Relaxed structures from a DFT study of the reaction N-H* + SiH2Cl2 → N-SiHCl2* + H2 (first ligand exchange) on β-Si3N4(0001) with 6.0 NH2 and 6.0 NH per nm²

They can include metastable forms, forms that only their symmetry keeps from distorting, and reference structures, such as a clean host or a free molecule. Many lattices were held, and may come from another functional. Learned potentials proposed many of the starting structures, and made any amorphous part.

A slab (2 Cl, 45 H, 69 N and 46 Si atoms), relaxed in r2SCAN+rVV10 with the first 60 atoms held:
162
Lattice="13.1581 0 0 -6.5791 11.3953 0 0 0 27.5" pbc="T T F"
H 10.907 0.976 6
H 6.859 1.361 6
H 1.971 1.461 6
H 4.328 4.775 6
H 0.28 5.159 6
H 8.55 5.26 6
H -2.251 8.573 6
H 6.859 8.958 6
H 1.971 9.058 6
H 4.546 1.866 6.36
H -0.657 2.727 6.36
H 9.269 3.005 6.359
H -2.033 5.664 6.36
H 5.922 6.525 6.36
H 2.689 6.803 6.359
H 4.546 9.463 6.36
H -0.657 10.323 6.36
H -3.89 10.602 6.359
N 8.772 0 7.197
Si 10.487 0.212 7.197
Si 7.731 1.379 7.197
Si 1.52 2.207 7.197
N -0.203 2.392 7.197
N 4.609 2.426 7.197
N 8.752 2.779 7.197
N 2.193 3.798 7.197
Si 3.908 4.011 7.197
Si 1.152 5.177 7.197
Si 8.099 6.006 7.197
N -1.97 6.225 7.197
N 6.376 6.191 7.197
N 2.173 6.577 7.197
N -4.386 7.597 7.197
Si -2.672 7.809 7.197
Si 7.731 8.975 7.197
Si 1.52 9.804 7.197
N -0.203 9.989 7.197
N 4.609 10.023 7.197
N -4.406 10.375 7.197
N 4.386 0 8.649
N 10.985 1.02 8.649
N 1.97 1.372 8.649
N 6.783 1.406 8.649
Si 5.059 1.591 8.649
Si -1.152 2.42 8.649
Si 9.251 3.586 8.649
N -2.193 3.799 8.649
N 4.406 4.818 8.649
N 0.203 5.205 8.649
N 8.549 5.171 8.649
Si -1.52 5.389 8.649
Si 5.427 6.218 8.649
Si 2.672 7.384 8.649
N 4.386 7.597 8.649
N -2.173 8.617 8.649
N 1.97 8.969 8.649
N 6.782 9.003 8.649
Si 5.059 9.188 8.649
Si -1.152 10.017 8.649
Si -3.908 11.183 8.649
Si 10.493 0.201 10.103
Si 7.738 1.39 10.103
Si 1.505 2.207 10.102
N -0.22 2.391 10.094
N 4.619 2.413 10.094
N 8.762 2.791 10.093
N 2.192 3.798 10.132
Si 3.914 3.997 10.1
Si 1.158 5.188 10.101
Si 8.087 6.007 10.101
N -1.961 6.212 10.093
N 6.362 6.19 10.092
N 2.183 6.589 10.092
N -4.385 7.597 10.131
Si -2.664 7.798 10.103
Si 7.739 8.987 10.102
Si 1.504 9.803 10.101
N -0.22 9.988 10.094
N 4.617 10.009 10.095
N -4.399 10.39 10.094
N 2.192 11.392 10.136
Si 2.676 7.398 11.545
N 4.383 0.002 11.642
N 10.988 1.001 11.557
N 1.95 1.377 11.555
N 6.798 1.42 11.556
Si 5.079 1.586 11.555
Si -1.165 2.408 11.556
Si 9.247 3.601 11.555
N -2.192 3.799 11.645
N 4.411 4.802 11.553
N 0.216 5.227 11.556
N 8.532 5.174 11.554
Si -1.507 5.387 11.556
Si 5.422 6.205 11.554
N 4.391 7.598 11.646
N -2.166 8.6 11.556
N 1.944 8.966 11.56
N 6.796 9.018 11.556
Si 5.079 9.187 11.556
Si -1.168 10.009 11.554
Si -3.914 11.2 11.556
N -0.154 2.428 12.933
N 4.563 2.451 12.935
N 8.756 2.722 12.934
N 6.425 6.219 12.936
N -2.018 6.253 12.937
N 2.206 6.506 12.937
N -0.164 10.037 12.934
N 4.557 10.054 12.935
N -4.406 10.324 12.938
Si 10.475 0.235 13.027
Si 7.719 1.369 13.028
Si 1.538 2.208 13.019
Si 3.901 4.018 13.013
Si 1.144 5.153 13.015
Si 8.12 6.007 13.019
Si -2.68 7.827 13.023
Si 7.725 8.961 13.021
Si 1.524 9.821 13.011
N 2.196 3.798 13.177
N -4.386 7.598 13.179
N 2.19 11.393 13.202
H 4.153 1.817 13.622
H 9.512 2.676 13.62
H -0.499 3.1 13.62
H -2.439 5.62 13.619
H 3.016 6.358 13.551
H 6.089 6.906 13.613
H -3.645 10.275 13.619
H -0.504 10.718 13.615
H 4.232 9.422 13.661
H 1.882 7.853 14.082
N 10.916 1.155 14.415
N 6.716 1.308 14.421
N 2.1 1.379 14.424
N 4.334 4.94 14.411
N 0.148 5.108 14.421
N 8.682 5.174 14.422
N -2.245 8.732 14.424
N 1.963 8.846 14.377
N 6.721 8.886 14.426
H 11.899 1.361 14.536
H 5.314 5.154 14.543
H -0.53 5.849 14.542
H 1.795 0.424 14.557
H 6.055 2.054 14.58
H 8.377 4.22 14.557
H -1.272 8.964 14.574
H 6.083 9.65 14.604
H 10.503 0.821 15.276
H 7.146 0.982 15.275
H 2.041 1.911 15.282
H 3.903 4.627 15.272
H 0.638 4.907 15.283
H 8.63 5.706 15.281
H -2.689 8.438 15.283
H 7.204 8.615 15.273
Si 2.034 9.011 16.036
H 1.991 7.697 16.697
Cl 3.759 9.936 16.695
Cl 0.494 10.141 16.817
